Relaxed point defects in Ge2As2O7 (P-1)

Each is one defect in a periodic cell, named by the atoms that it adds and removes. Nearby atoms may have rearranged, and its site needn't be the most stable one. Unless it was free, the lattice is the bulk crystal's, which may come from another functional.

As in place of one Ge atom (As17Ge15O56, charge +1), loosely relaxed in r2SCAN:
88
Lattice="-6.3435 -7.1526 -0.0249 -7.9881 7.7511 0.4423 1.7451 -0.1821 -13.2344" pbc="T T T"
O -2.414 -1.436 -13.139
O -1.313 1.363 -13.084
O -8.481 1.649 -12.859
O -6.373 -3.237 -12.359
O -4.031 0.601 -12.064
O -7.174 4.192 -12.118
Ge -6.871 -4.875 -11.835
O -11.227 0.975 -11.84
As -3.163 -0.829 -11.731
Ge -7.691 2.577 -11.6
Ge -10.29 -0.503 -11.537
O -5.533 -5.856 -11.234
O -4.211 -2.055 -11.157
As -6.09 -1.933 -11.175
As -3.761 -5.584 -11.054
O -6.331 1.578 -11.02
O -5.043 5.359 -10.954
As -6.82 5.51 -10.929
As -4.597 1.879 -10.8
O -1.837 -0.594 -10.7
O -1.799 2.478 -10.566
O -8.914 -0.299 -10.447
O -8.934 2.773 -10.331
O -6.137 -2.993 -9.717
O -4.447 0.692 -9.456
O -6.91 4.444 -9.441
O -11.626 0.962 -9.253
Ge -7.717 -3.656 -9.188
O -1.696 -2.695 -9.022
As -1.639 -0.933 -8.851
O 0.116 -0.725 -8.94
Ge -8.487 3.796 -8.943
O -8.882 -2.402 -8.786
As -8.799 -0.606 -8.687
O -6.999 -0.478 -8.707
Ge -5.641 0.505 -8.149
Ge -12.815 0.823 -7.959
O -7.716 -4.77 -7.819
O -5.126 -5.323 -7.736
O -5.938 2.119 -7.507
O -8.528 2.732 -7.537
O -4.803 -0.422 -6.883
O -12.025 -0.109 -6.668
As -6.453 -4.974 -6.577
As -5.31 -2.089 -6.459
As -7.244 2.485 -6.325
O -0.594 0.498 -6.184
As -6.161 5.368 -6.238
O -7.744 0.807 -5.966
O -6.642 -1.709 -5.326
O -4.042 -2.269 -5.224
O -7.485 5.744 -5.091
O -4.884 5.176 -5.02
Ge 0.213 -0.4 -4.863
Ge -6.948 -0.105 -4.654
O -5.577 0.887 -4.147
As -3.782 1.024 -4.146
O -3.709 2.815 -4.048
O -12.76 1.218 -3.946
As -10.96 1.326 -3.932
Ge -4.036 -3.377 -3.844
O -10.863 3.121 -3.815
O -0.973 -0.555 -3.565
Ge -4.884 4.063 -3.64
O -8.142 -0.266 -3.363
O -5.627 -3.973 -3.303
O -6.48 3.446 -3.14
O -3.61 -2.346 -2.437
O -3.656 0.708 -2.386
O -10.782 -2.07 -2.272
O -10.844 1 -2.175
As -8.01 -1.462 -2
As -5.726 -5.098 -1.865
O -7.505 -4.95 -1.848
O -6.239 -1.141 -1.775
As -8.81 5.985 -1.766
As -6.582 2.361 -1.678
O -8.367 2.502 -1.644
O -7.048 6.298 -1.579
Ge -4.929 -2.187 -1.253
Ge -2.272 0.912 -1.311
Ge -9.462 1.21 -1.099
O -1.384 -0.586 -0.975
Ge -5.714 5.283 -1.009
O -8.544 -0.275 -0.772
O -5.395 -3.782 -0.645
O -6.226 3.665 -0.472
O -11.26 -0.963 0.246

As in place of one Ge atom (As17Ge15O56, charge -1), loosely relaxed in r2SCAN:
88
Lattice="-6.3435 -7.1526 -0.0249 -7.9881 7.7511 0.4423 1.7451 -0.1821 -13.2344" pbc="T T T"
O -2.427 -1.435 -13.086
O -6.348 -3.27 -12.234
O -7.305 4.226 -12.13
O -3.998 0.759 -11.952
O -11.295 1.075 -11.794
Ge -6.87 -4.894 -11.745
Ge -10.425 -0.467 -11.665
Ge -3.188 -0.789 -11.626
Ge -7.762 2.593 -11.617
O -5.56 -5.863 -11.058
O -6.404 1.561 -11.148
As -3.795 -5.524 -10.958
As -6.039 -1.959 -11.029
O -4.257 -2.043 -10.959
O -5.153 5.399 -11.041
As -6.934 5.512 -10.935
As -4.673 1.89 -10.757
O -8.997 -0.465 -10.609
O -1.794 -0.581 -10.549
O -1.811 2.448 -10.492
O -8.982 2.703 -10.312
O -6.142 -3.037 -9.551
O -6.953 4.371 -9.49
O -4.579 0.664 -9.422
O -11.594 1.024 -9.182
Ge -7.709 -3.741 -9.071
O -1.697 -2.755 -8.965
Ge -8.523 3.736 -8.927
O -8.901 -2.465 -8.766
As -1.622 -0.956 -8.813
O 0.173 -0.832 -8.847
As -8.923 -0.673 -8.811
O -7.141 -0.426 -8.735
Ge -5.747 0.454 -8.113
Ge -12.8 0.78 -7.906
O -7.738 -4.845 -7.692
O -5.164 -5.414 -7.619
O -8.54 2.613 -7.552
O -5.969 2.061 -7.406
O -4.926 -0.486 -6.852
O -11.895 -0.214 -6.743
As -6.473 -5.131 -6.4
As -5.286 -2.162 -6.316
As -7.301 2.463 -6.275
As -6.159 5.309 -6.315
O -0.586 0.375 -5.97
O -7.739 0.777 -5.837
O -6.661 -1.749 -5.233
O -4.816 5.03 -5.181
O -4.015 -2.107 -5.075
O -7.424 5.685 -5.143
Ge -6.887 -0.133 -4.552
O -10.828 3.064 -4.383
As -3.668 0.945 -4.164
O -12.749 1.278 -4.179
O -3.612 2.75 -4.154
Ge -7.683 7.161 -4.171
As -10.961 1.301 -4.124
O -5.458 0.765 -4.045
Ge -3.667 -3.407 -3.895
Ge -4.794 3.989 -3.757
O -1.223 -0.854 -3.692
O -5.253 -3.955 -3.272
O -6.381 3.335 -3.271
O -7.941 -0.211 -3.141
O -2.755 -2.741 -2.555
O -10.691 -2.085 -2.427
O -3.511 0.776 -2.391
O -6.904 6.441 -2.433
O -10.896 1.315 -2.322
O -7.283 -5.02 -1.955
As -9.043 5.775 -1.832
As -5.477 -4.91 -1.748
As -8.071 -1.396 -1.736
O -8.353 2.539 -1.731
As -6.565 2.525 -1.649
Ge -5.778 5.557 -1.421
As -5.019 -1.812 -1.304
Ge -2.103 0.93 -1.328
Ge -9.562 1.363 -1.176
O -1.405 -0.68 -1.047
O -6.567 -0.999 -0.855
O -5.441 -3.476 -0.668
O -8.955 -0.235 -0.746
O -6.383 4.032 -0.699
O -11.601 -0.649 -0.052
O -2.903 1.577 0.125
O -10.337 2.004 0.28

Ge in place of one O atom (As16Ge17O55, charge +2), loosely relaxed in r2SCAN:
88
Lattice="-6.3435 -7.1526 -0.0249 -7.9881 7.7511 0.4423 1.7451 -0.1821 -13.2344" pbc="T T T"
O -1.422 1.499 -13.049
O -6.417 -3.222 -12.338
O -7.413 4.288 -12.196
O -4.098 0.777 -12.143
Ge -3.193 -0.737 -11.762
O -11.314 1.016 -11.818
Ge -6.949 -4.808 -11.749
Ge -10.424 -0.506 -11.633
Ge -7.782 2.635 -11.65
O -5.633 -5.866 -11.224
O -4.29 -2.018 -11.214
As -6.078 -1.903 -11.151
O -6.398 1.624 -11.231
O -5.174 5.316 -11.175
As -3.87 -5.59 -10.982
As -6.939 5.549 -10.973
As -4.675 1.933 -10.84
O -1.837 -0.498 -10.657
O -9.001 -0.452 -10.594
O -1.894 2.542 -10.508
O -8.99 2.692 -10.34
O -6.169 -3.006 -9.679
O -4.554 0.638 -9.58
O -6.985 4.411 -9.55
O -11.748 0.903 -9.22
Ge -7.762 -3.609 -9.136
O -1.797 -2.716 -9.142
Ge -8.568 3.8 -8.996
As -1.754 -0.935 -8.919
O 0.045 -0.819 -8.808
As -8.882 -0.579 -8.792
O -7.092 -0.437 -8.795
O -8.935 -2.369 -8.699
Ge -5.687 0.462 -8.233
Ge -12.921 0.789 -7.906
O -7.756 -4.755 -7.77
O -5.18 -5.358 -7.645
O -5.951 2.096 -7.602
O -8.536 2.812 -7.526
O -4.854 -0.455 -6.949
As -6.516 -4.951 -6.524
As -5.292 -2.138 -6.499
O -12.14 -0.074 -6.534
As -7.209 2.479 -6.401
As -6.224 5.388 -6.179
O -0.648 0.509 -6.058
O -7.735 0.81 -6.028
O -6.651 -1.743 -5.394
O -4.048 -2.311 -5.227
O -4.924 5.159 -4.987
O -7.503 5.705 -4.913
Ge 0.1 -0.427 -4.754
Ge -6.91 -0.124 -4.754
O -5.497 0.82 -4.258
O -3.599 2.761 -4.347
As -3.723 0.962 -4.223
As -11.197 1.645 -3.973
Ge -3.936 -3.504 -3.886
Ge -4.688 3.975 -3.704
O -12.855 1.077 -3.626
O -1.169 -0.63 -3.512
O -8.07 -0.22 -3.42
O -5.572 -3.76 -3.125
O -6.131 3.089 -3.007
Ge -7.907 3.818 -2.916
O -3.531 -2.219 -2.504
O -3.693 0.974 -2.4
O -10.551 1.256 -2.397
O -10.635 -2.197 -2.295
As -1.463 -1.751 -2.139
As -7.943 -1.459 -2.104
O -7.175 5.27 -1.899
As -5.696 -4.978 -1.769
O -7.485 -4.841 -1.771
O -6.207 -1.075 -1.823
O -7.944 2.396 -1.415
Ge -4.888 -2.109 -1.258
Ge -2.348 1.121 -1.257
As -6.064 1.996 -1.238
Ge -9.34 1.235 -1.102
Ge -5.612 5.074 -1.061
O -1.57 -0.474 -0.966
O -8.588 -0.324 -0.846
O -5.298 -3.698 -0.572
O -5.684 3.427 -0.309
O -4.137 -1.13 0.001
O -11.527 -0.776 -0.006
O -10.256 1.966 0.205

Ge in place of one O atom (As16Ge17O55, charge +4), loosely relaxed in r2SCAN:
88
Lattice="-6.3435 -7.1526 -0.0249 -7.9881 7.7511 0.4423 1.7451 -0.1821 -13.2344" pbc="T T T"
O -8.417 1.683 -12.847
O -9.334 -1.489 -12.627
O -6.62 -3.143 -12.434
O -4.086 0.607 -12.063
O -7.155 4.273 -12.067
Ge -6.876 -4.844 -12.028
Ge -3.127 -0.861 -11.816
O -5.316 -5.605 -11.531
O -4.292 -2.186 -11.46
Ge -7.694 2.653 -11.548
As -6.028 -1.94 -11.217
O -6.374 1.634 -10.958
Ge -9.735 -1.536 -10.904
As -4.577 1.836 -10.849
As -6.714 5.476 -10.802
O -1.788 -0.86 -10.674
As -4.038 -4.93 -10.568
O -1.644 2.206 -10.61
O -4.978 4.976 -10.639
O -9.109 2.926 -10.48
O -9.287 0.02 -10.144
O -6.009 -3.175 -9.799
O -8.722 -2.343 -9.576
O -4.423 0.657 -9.474
O -7.056 4.417 -9.386
Ge -7.636 -3.794 -9.34
O -11.848 1.462 -9.065
Ge -8.656 3.767 -8.973
As -1.722 -0.957 -8.885
O 0.09 -0.736 -8.896
O -1.763 -2.759 -8.787
O -6.992 -0.313 -8.731
As -8.701 -0.404 -8.508
Ge -5.018 -6.843 -8.246
Ge -5.543 0.575 -8.124
O -7.97 -4.5 -7.769
O -8.538 2.418 -7.811
O -5.433 -5.242 -7.617
O -5.904 2.136 -7.403
O -4.776 -0.434 -6.885
O -12.028 0.02 -6.62
As -6.755 -4.864 -6.468
As -5.349 -2.07 -6.468
As -7.379 2.473 -6.433
As -6.049 5.448 -6.173
O -0.808 0.561 -6.086
O -7.792 0.792 -5.982
O -3.943 -2.429 -5.421
O -7.552 5.782 -5.259
O -6.507 -1.63 -5.181
Ge 0.107 -0.43 -4.921
O -11.306 -1.696 -4.77
Ge -6.95 -0.018 -4.628
As -3.853 1.15 -4.271
O -5.652 1.111 -4.198
O -3.724 2.927 -4.052
Ge -3.992 -3.387 -3.956
O -12.858 1.148 -3.87
As -11.09 1.214 -3.846
O -10.912 2.958 -3.705
O -5.661 -3.928 -3.551
O -0.868 -0.692 -3.474
Ge -4.837 4.177 -3.525
O -8.172 -0.208 -3.355
O -6.444 3.631 -2.963
O -3.522 -2.421 -2.538
O -3.646 0.632 -2.545
O -7.6 -4.951 -2.101
As -5.859 -4.905 -2.092
O -10.64 -2.144 -2.052
As -7.913 -1.452 -2.061
O -6.149 -1.065 -2.013
O -10.96 0.931 -1.851
As -6.541 2.328 -1.703
O -8.338 2.486 -1.693
As -8.67 5.981 -1.618
Ge -2.293 0.871 -1.461
Ge -4.842 -2.067 -1.376
O -6.771 6.346 -1.188
O -1.263 -0.504 -0.97
Ge -9.32 1.19 -1.025
O -5.52 -3.661 -0.872
Ge -5.546 5.05 -0.768
O -8.468 -0.318 -0.749
Ge -12.326 0.936 -0.42
O -6.224 3.495 -0.318
O -4.061 -1.215 -0.063
O -3.026 1.512 0.013

Ge in place of one O atom (As16Ge17O55, charge -2), loosely relaxed in r2SCAN:
88
Lattice="-6.3435 -7.1526 -0.0249 -7.9881 7.7511 0.4423 1.7451 -0.1821 -13.2344" pbc="T T T"
O -6.353 -3.207 -12.29
O -7.117 4.392 -12.133
O -4.054 0.735 -11.998
Ge -7.653 2.711 -11.883
Ge -6.855 -4.839 -11.807
Ge -3.178 -0.776 -11.712
O -11.239 1.018 -11.743
Ge -10.238 -0.441 -11.505
O -5.536 -5.82 -11.15
O -4.255 -2.041 -11.061
As -6.036 -1.924 -11.064
O -6.433 1.639 -11.133
As -3.766 -5.537 -10.975
O -4.968 5.431 -10.862
As -6.749 5.583 -10.855
As -4.698 1.892 -10.792
O -1.777 -0.641 -10.638
O -1.809 2.489 -10.563
O -8.914 2.894 -10.576
O -8.924 -0.218 -10.338
O -6.128 -3.042 -9.619
O -4.57 0.65 -9.468
O -6.857 4.424 -9.443
Ge -7.727 -3.684 -9.159
O -11.633 1.05 -9.137
Ge -8.449 3.716 -9.084
O -1.627 -2.804 -8.994
As -1.673 -1.012 -8.891
O 0.098 -0.751 -8.867
O -8.893 -2.426 -8.772
As -8.812 -0.626 -8.61
O -7.017 -0.518 -8.625
Ge -5.636 0.439 -8.071
Ge -12.845 0.78 -7.882
O -7.759 -4.838 -7.821
O -8.453 2.484 -7.797
O -5.182 -5.422 -7.543
O -5.872 2.057 -7.393
O -4.73 -0.524 -6.88
O -12.05 -0.282 -6.699
As -6.583 -5.041 -6.481
As -5.179 -2.216 -6.397
As -7.336 2.392 -6.389
As -6.443 5.267 -6.301
O -0.799 0.454 -6.099
O -7.679 0.671 -6.055
O -6.539 -1.793 -5.308
O -5.092 4.68 -5.341
O -3.91 -2.414 -5.206
O -7.546 5.727 -4.976
Ge 0.025 -0.435 -4.765
Ge -6.911 -0.19 -4.673
O -5.585 0.866 -4.185
As -3.785 0.955 -4.127
O -3.721 2.73 -4.073
O -12.958 1.25 -3.99
As -11.221 0.566 -3.85
Ge -9.819 2.661 -3.755
Ge -3.707 -3.511 -3.742
Ge -4.975 3.94 -3.727
O -1.218 -0.712 -3.544
O -8.239 -0.362 -3.54
O -5.44 -3.955 -3.318
O -6.511 3.373 -3.058
O -10.693 -2.067 -2.563
O -3.575 -2.246 -2.428
O -3.661 0.719 -2.35
O -7.485 -4.967 -2.054
O -6.247 -1.036 -1.981
O -11.096 0.412 -2.02
As -5.682 -5.006 -1.887
As -8.066 -1.243 -1.95
O -7.067 6.446 -1.831
As -8.787 5.98 -1.658
Ge -9.455 1.679 -1.45
Ge -4.953 -2.057 -1.328
Ge -11.774 -1.277 -1.307
Ge -2.229 0.952 -1.345
As -6.344 2.736 -1.297
O -8.485 0.171 -1.001
O -1.299 -0.499 -0.919
O -8.05 2.819 -0.871
O -5.525 -3.635 -0.711
O -5.939 4.271 -0.529
O -4.222 -1.184 0.03
O -2.977 1.622 0.121
O -10.343 2.143 0.084
O -11.145 -0.72 0.279

Ge in place of one O atom (As16Ge17O55, charge +1, atomic moments summing to 0.6 μB), loosely relaxed in r2SCAN:
88
Lattice="-6.3435 -7.1526 -0.0249 -7.9881 7.7511 0.4423 1.7451 -0.1821 -13.2344" pbc="T T T"
O -1.364 1.592 -13.074
O -6.382 -3.198 -12.295
O -7.426 4.229 -12.156
O -4.088 0.732 -12.123
Ge -3.168 -0.78 -11.804
O -11.301 0.988 -11.835
Ge -6.908 -4.793 -11.728
Ge -10.42 -0.542 -11.673
Ge -7.761 2.573 -11.598
O -5.597 -5.865 -11.22
O -5.173 5.292 -11.18
O -4.243 -2.029 -11.141
As -6.024 -1.885 -11.111
O -6.358 1.616 -11.136
As -3.832 -5.628 -10.98
As -6.941 5.517 -10.975
As -4.615 1.921 -10.851
O -1.813 -0.508 -10.697
O -8.998 -0.481 -10.632
O -1.816 2.514 -10.442
O -8.945 2.622 -10.264
O -6.129 -2.974 -9.634
O -4.506 0.693 -9.526
O -6.981 4.421 -9.518
O -1.807 -2.728 -9.194
O -11.744 0.842 -9.237
Ge -7.709 -3.596 -9.088
As -1.766 -0.948 -8.964
Ge -8.558 3.793 -8.965
O 0.027 -0.836 -8.83
As -8.882 -0.577 -8.828
O -7.099 -0.398 -8.836
O -8.915 -2.363 -8.72
Ge -5.717 0.525 -8.249
Ge -12.93 0.756 -7.93
O -5.187 -5.374 -7.727
O -7.718 -4.653 -7.659
O -6.046 2.153 -7.635
O -8.59 2.884 -7.444
O -4.937 -0.353 -6.921
O -12.187 -0.132 -6.56
As -6.416 -4.959 -6.492
As -5.279 -2.072 -6.484
As -7.245 2.489 -6.361
As -6.349 5.343 -6.216
O -0.619 0.527 -6.042
O -7.76 0.816 -6.018
O -6.737 -1.75 -5.466
O -4.12 -2.08 -5.179
O -5.067 5.104 -5.008
O -7.646 5.674 -4.997
Ge -6.948 -0.156 -4.755
Ge 0.049 -0.475 -4.726
O -3.731 2.722 -4.529
O -5.533 0.727 -4.16
As -3.761 0.934 -4.232
Ge -3.626 -3.374 -3.959
As -11.084 0.9 -3.987
Ge -4.759 3.911 -3.751
O -1.28 -0.657 -3.553
O -12.878 0.924 -3.581
O -8.117 -0.251 -3.427
O -6.185 3.033 -3.013
O -5.283 -3.543 -2.938
Ge -7.988 3.839 -2.889
O -3.463 -1.887 -2.508
O -10.645 -2.271 -2.35
O -3.666 1.187 -2.424
O -10.563 1.544 -2.377
As -1.609 -1.692 -2.106
As -7.979 -1.485 -2.092
O -7.157 5.254 -1.95
As -5.562 -4.915 -1.751
O -7.375 -4.767 -1.846
O -6.271 -1.085 -1.756
Ge -4.898 -2.141 -1.355
O -7.971 2.385 -1.383
Ge -2.29 1.255 -1.304
As -6.104 1.979 -1.312
Ge -9.387 1.229 -1.108
Ge -5.62 5.024 -1.105
O -1.569 -0.352 -0.983
O -8.665 -0.352 -0.866
O -5.226 -3.692 -0.483
O -5.687 3.387 -0.344
O -4.159 -1.161 -0.049
O -11.535 -0.822 -0.045
O -10.24 1.874 0.291

Ge in place of one O atom (As16Ge17O55, charge +3, atomic moments summing to 0.6 μB), loosely relaxed in r2SCAN:
88
Lattice="-6.3435 -7.1526 -0.0249 -7.9881 7.7511 0.4423 1.7451 -0.1821 -13.2344" pbc="T T T"
O -9.398 -1.319 -12.577
O -6.484 -3.278 -12.331
O -7.123 4.26 -12.201
O -4.027 0.563 -12.015
Ge -6.901 -4.939 -11.876
Ge -3.12 -0.932 -11.726
Ge -7.644 2.626 -11.728
O -5.572 -5.987 -11.369
O -4.257 -2.216 -11.249
As -6.02 -1.981 -11.159
As -3.83 -5.798 -11.099
O -6.353 1.574 -11.148
As -4.571 1.847 -10.905
As -6.767 5.43 -10.867
Ge -9.74 -1.463 -10.812
O -5.019 5.062 -10.753
O -9.1 2.865 -10.707
O -1.758 -0.912 -10.598
O -1.728 2.221 -10.507
O -9.23 0.13 -10.191
O -6.145 -3.013 -9.665
O -8.913 -2.392 -9.528
O -7.067 4.248 -9.51
O -4.46 0.775 -9.434
Ge -7.731 -3.71 -9.293
O -11.785 0.795 -9.268
Ge -8.701 3.641 -9.173
O -1.79 -2.98 -8.821
As -1.731 -1.162 -8.83
O 0.061 -1.056 -8.756
O -7.077 -0.163 -8.65
As -8.798 0.074 -8.453
Ge -5.581 0.659 -8.101
O -8.568 2.181 -8.056
O -5.521 -5.391 -8.044
Ge -13.003 0.718 -7.983
O -7.917 -4.352 -7.66
O -5.972 2.214 -7.333
O -4.821 -0.312 -6.833
As -6.517 -4.871 -6.65
O -12.12 0.036 -6.579
As -5.34 -1.988 -6.47
As -7.517 2.498 -6.514
O -0.732 0.641 -6.104
As -6.074 5.481 -6.076
O -7.858 0.866 -5.918
O -3.973 -2.308 -5.364
O -6.546 -1.579 -5.204
O -7.55 5.82 -5.119
Ge 0.171 -0.316 -4.904
O -11.283 -1.598 -4.7
Ge -6.95 0.028 -4.614
O -5.664 1.162 -4.179
As -3.851 1.222 -4.239
O -3.728 3 -4.018
Ge -4.004 -3.337 -3.937
O -12.77 1.229 -3.896
As -11.001 1.306 -3.917
O -10.87 3.07 -3.737
O -5.652 -3.906 -3.508
Ge -4.805 4.272 -3.459
O -0.791 -0.483 -3.428
O -8.139 -0.181 -3.312
O -6.403 3.683 -2.922
O -3.532 -2.368 -2.52
O -3.657 0.713 -2.523
As -5.866 -4.914 -2.056
O -10.852 0.933 -2.053
O -7.62 -4.853 -2.031
O -10.648 -2.07 -1.962
As -7.875 -1.477 -2.04
O -6.129 -1.078 -1.924
As -6.452 2.363 -1.677
O -8.244 2.476 -1.702
As -8.681 6.106 -1.624
Ge -2.332 0.984 -1.402
Ge -4.819 -2.099 -1.309
Ge -9.269 1.141 -1.199
O -6.821 6.393 -1.07
O -1.309 -0.42 -0.951
O -5.448 -3.702 -0.818
O -8.45 -0.35 -0.753
Ge -5.572 5.123 -0.689
O -6.18 3.532 -0.279
Ge -12.205 0.976 -0.226
O -4.049 -1.274 0.026
O -3.116 1.6 0.049
O -10.152 1.842 0.21

Ge in place of one O atom (As16Ge17O55, charge -1, atomic moments summing to 0.6 μB), loosely relaxed in r2SCAN:
88
Lattice="-6.3435 -7.1526 -0.0249 -7.9881 7.7511 0.4423 1.7451 -0.1821 -13.2344" pbc="T T T"
O -6.36 -3.194 -12.308
O -7.142 4.375 -12.138
O -4.055 0.774 -11.989
Ge -6.859 -4.824 -11.815
O -11.229 1.037 -11.758
Ge -7.669 2.707 -11.804
Ge -3.186 -0.743 -11.707
Ge -10.246 -0.43 -11.524
O -5.539 -5.818 -11.18
O -4.264 -2.02 -11.091
As -6.046 -1.907 -11.084
O -6.431 1.652 -11.075
As -3.773 -5.535 -10.976
O -4.98 5.429 -10.919
As -6.762 5.59 -10.878
As -4.688 1.923 -10.768
O -1.778 -0.639 -10.641
O -1.812 2.496 -10.569
O -8.946 2.902 -10.536
O -8.915 -0.23 -10.375
O -6.132 -3.027 -9.64
O -4.544 0.67 -9.454
O -6.874 4.439 -9.457
Ge -7.731 -3.664 -9.176
O -11.646 1.022 -9.158
Ge -8.468 3.75 -9.059
O -1.648 -2.782 -8.963
As -1.687 -0.986 -8.888
O 0.088 -0.752 -8.857
O -8.9 -2.41 -8.778
As -8.815 -0.613 -8.636
O -7.017 -0.511 -8.619
Ge -5.631 0.444 -8.081
Ge -12.854 0.788 -7.895
O -7.752 -4.809 -7.826
O -8.462 2.506 -7.78
O -5.166 -5.401 -7.571
O -5.881 2.052 -7.378
O -4.743 -0.513 -6.869
O -12.083 -0.272 -6.685
As -6.561 -5.003 -6.511
As -5.207 -2.199 -6.41
As -7.339 2.387 -6.39
As -6.461 5.264 -6.336
O -0.774 0.487 -6.112
O -7.72 0.682 -6.025
O -6.528 -1.784 -5.27
O -5.121 4.709 -5.337
O -3.902 -2.44 -5.245
O -7.596 5.7 -5.018
Ge 0.041 -0.441 -4.82
Ge -6.918 -0.177 -4.661
O -5.591 0.878 -4.175
As -3.789 0.96 -4.133
O -3.732 2.739 -4.07
O -12.854 1.137 -4.042
As -11.155 0.458 -3.889
Ge -3.757 -3.459 -3.75
Ge -5.007 3.923 -3.749
Ge -9.888 2.634 -3.564
O -1.152 -0.666 -3.544
O -8.241 -0.33 -3.509
O -5.434 -4.032 -3.355
O -6.53 3.361 -3.043
O -10.744 -2.034 -2.607
O -3.604 -2.216 -2.447
O -3.651 0.715 -2.362
O -11.036 0.439 -2.1
O -7.476 -4.965 -2.039
As -8.064 -1.288 -1.964
O -6.26 -1.051 -1.99
As -5.681 -5.02 -1.868
O -7.039 6.445 -1.765
As -8.772 6.002 -1.667
Ge -4.954 -2.033 -1.307
Ge -11.791 -1.361 -1.276
Ge -2.234 0.959 -1.34
Ge -9.38 1.623 -1.341
As -6.284 2.659 -1.312
O -1.309 -0.504 -0.929
O -8.49 0.083 -0.943
O -7.978 2.747 -0.848
O -5.506 -3.628 -0.729
O -5.869 4.178 -0.511
O -4.225 -1.141 0.026
O -2.988 1.634 0.114
O -10.307 2.108 0.137
O -11.155 -0.692 0.239

Ge in place of one As atom (As15Ge17O56, charge +1), loosely relaxed in r2SCAN:
88
Lattice="-6.3435 -7.1526 -0.0249 -7.9881 7.7511 0.4423 1.7451 -0.1821 -13.2344" pbc="T T T"
O -2.477 -1.764 -13.111
O -8.416 1.611 -12.688
O -6.097 -3.316 -12.382
O -4.054 0.576 -12.139
O -7.145 4.167 -12.01
Ge -6.773 -4.902 -11.938
O -11.166 0.892 -11.815
Ge -3.132 -0.881 -11.708
Ge -10.232 -0.577 -11.506
Ge -7.637 2.561 -11.427
O -5.514 -5.977 -11.328
As -3.757 -5.588 -11.15
As -5.959 -2.043 -11.088
As -4.499 1.875 -10.959
O -4.186 -2.059 -10.911
O -6.282 1.56 -10.878
O -4.985 5.307 -10.879
As -6.765 5.509 -10.844
O -1.692 -0.528 -10.746
O -1.772 2.482 -10.745
O -8.836 -0.437 -10.436
O -8.893 2.736 -10.176
O -6.055 -3.217 -9.696
O -4.285 0.824 -9.497
O -6.906 4.482 -9.351
Ge -7.669 -3.823 -9.265
O -11.569 1.161 -9.21
O -1.7 -2.588 -9.072
As -1.617 -0.803 -8.96
Ge -8.509 3.877 -8.855
O 0.181 -0.671 -8.841
O -8.746 -2.545 -8.712
As -8.674 -0.741 -8.684
O -6.867 -0.589 -8.733
Ge -5.601 0.594 -8.332
O -1.259 2.055 -7.993
Ge -12.72 0.837 -7.923
O -6.134 2.158 -7.733
O -5.04 -5.47 -7.368
O -8.616 2.962 -7.349
O -4.758 -0.218 -6.974
O -11.805 -0.243 -6.829
As -6.554 -4.967 -6.574
As -5.175 -1.9 -6.608
As -7.224 2.51 -6.351
As -6.334 5.547 -6.089
O -7.829 0.861 -5.997
O -0.679 0.573 -5.84
O -6.546 -1.606 -5.489
O -3.872 -1.995 -5.342
O -4.921 4.778 -5.329
Ge -6.971 -0.067 -4.744
O -6.774 6.305 -4.5
Ge 0.009 -0.276 -4.45
O -5.642 0.978 -4.216
As -3.855 1.11 -4.132
Ge -4.032 -3.13 -4.027
O -5.734 -3.664 -3.853
O -11.04 3.165 -3.853
Ge -5.007 4.123 -3.687
As -11.265 1.427 -3.65
O -3.802 2.84 -3.647
O -5.21 -6.267 -3.522
O -1.241 -1.026 -3.488
O -8.138 -0.291 -3.431
O -6.593 3.51 -3.14
Ge -6.005 -4.858 -2.581
O -7.637 -5.418 -2.541
O -3.648 -2.412 -2.461
O -10.978 -1.803 -2.465
O -3.777 0.481 -2.445
As -8.066 -1.465 -2.055
O -10.837 1.234 -1.984
O -6.284 -1.291 -1.825
As -6.546 2.371 -1.715
O -8.318 2.554 -1.49
As -8.927 5.772 -1.495
Ge -2.365 0.769 -1.436
O -7.203 6.25 -1.371
Ge -4.972 -2.322 -1.266
O -5.452 -4.077 -1.094
Ge -5.734 5.314 -1.027
O -1.495 -0.652 -0.867
Ge -9.398 1.264 -0.943
O -8.537 -0.271 -0.817
O -6.043 3.637 -0.532
O -2.948 1.726 -0.089
O -11.239 -0.97 0.223
